Relaxed surfaces of Ru2SrCa2O7 (Cmc21)

Miller indices refer to the conventional cell with roughly a = 19.7 Å, b = 5.4 Å, c = 5.5 Å. A slab's termination, or an adsorbate's site, needn't be the most stable one. Unless it was free, the lattice is the bulk crystal's, which may come from another functional.

A (100) slab (8 Ca, 28 O, 8 Ru and 4 Sr atoms, net moment 16 μB), relaxed in r2SCAN+rVV10:
48
Lattice="5.495 0 0 0 5.4915 0 0 0 33.0459" pbc="T T F"
O 2.861 1.73 7.701
O 0.113 3.762 7.701
Ca 5.213 1.495 7.966
Ca 2.466 3.997 7.966
O 1.117 0.254 9.3
O 3.864 5.238 9.3
Ru 2.736 1.365 9.613
Ru 5.483 4.127 9.613
O 4.367 2.493 9.878
O 1.619 2.999 9.878
O 2.719 1.055 11.6
Sr 0.187 1.41 11.631
Sr 2.935 4.082 11.631
O 5.466 4.437 11.6
O 4.329 2.541 13.353
O 1.581 2.951 13.353
Ru 2.751 1.368 13.601
Ru 0.004 4.124 13.601
O 1.164 0.214 13.888
O 3.912 5.277 13.888
Ca 5.276 1.454 15.314
Ca 2.528 4.038 15.314
O 2.844 1.71 15.55
O 0.096 3.781 15.55
O 0.096 1.035 17.496
O 2.844 4.456 17.496
Ca 2.528 1.292 17.732
Ca 5.276 4.199 17.732
O 3.912 2.531 19.158
O 1.164 2.96 19.158
Ru 0.004 1.378 19.445
Ru 2.751 4.113 19.445
O 1.581 0.205 19.693
O 4.329 5.286 19.693
Sr 2.935 1.336 21.415
O 5.466 1.691 21.446
O 2.719 3.8 21.446
Sr 0.187 4.155 21.415
O 1.619 0.253 23.168
O 4.367 5.239 23.168
Ru 5.483 1.381 23.433
Ru 2.736 4.11 23.433
O 3.864 2.492 23.746
O 1.117 2.999 23.746
Ca 2.466 1.251 25.08
Ca 5.213 4.241 25.08
O 0.113 1.016 25.345
O 2.861 4.475 25.345
